Relaxed surfaces of CsTe3Sc4As2 (P-6m2)

Miller indices refer to the conventional cell with roughly a = 4.0 Å, c = 18.9 Å. A slab's termination, or an adsorbate's site, needn't be the most stable one. Unless it was free, the lattice is the bulk crystal's, which may come from another functional.

A (0001) slab (4 As, 2 Cs, 8 Sc and 6 Te atoms), relaxed in r2SCAN:
20
Lattice="4.0681 0 0 0 7.0461 0 0 0 35.1549" pbc="T T F"
Cs 0 7.006 8.48
Te 0 2.401 11.033
Te 2.034 5.829 11.095
Sc 2.034 1.199 12.724
Sc 0 4.681 12.792
As 0 0.01 14.303
As 2.034 3.522 14.323
Sc 0 2.343 15.706
Sc 2.034 5.885 15.697
Te 2.034 1.179 17.581
Te 0 4.702 17.573
Sc 2.034 5.866 19.449
Sc 0 2.362 19.458
As 0 7.045 20.831
As 2.034 3.533 20.852
Sc 2.034 1.158 22.363
Sc 0 4.722 22.431
Te 0 2.306 24.06
Te 2.034 5.924 24.122
Cs 2.034 3.483 26.675

A (0001) slab with As2Sc4Te3 beyond the crystal's formula (4 As, 1 Cs, 8 Sc and 6 Te atoms), relaxed in r2SCAN:
19
Lattice="4.0681 0 0 -2.034 3.523 0 0 0 48.1675" pbc="T T F"
Te 0 2.349 8.17
Sc 2.034 1.174 9.743
As 0 0 11.458
Sc 0 2.349 12.772
Te 2.034 1.174 14.694
Sc 0 2.349 16.562
As 0 0 17.962
Sc 2.034 1.174 19.501
Te 0 2.349 21.202
Cs 0 0 24.084
Te 0 2.349 26.965
Sc 2.034 1.174 28.666
As 0 0 30.206
Sc 0 2.349 31.605
Te 2.034 1.174 33.473
Sc 0 2.349 35.396
As 0 0 36.709
Sc 2.034 1.174 38.424
Te 0 2.349 39.997

A (0001) slab with Te beyond the crystal's formula (2 As, 1 Cs, 4 Sc and 4 Te atoms), relaxed in r2SCAN:
11
Lattice="4.0681 0 0 -2.034 3.523 0 0 0 35.1549" pbc="T T F"
Te 2.034 1.174 8.249
Sc 0 2.349 9.908
As 0 0 11.489
Sc 2.034 1.174 12.977
Te 0 2.349 14.696
Cs 0 0 17.577
Te 0 2.349 20.459
Sc 2.034 1.174 22.178
As 0 0 23.666
Sc 0 2.349 25.247
Te 2.034 1.174 26.906
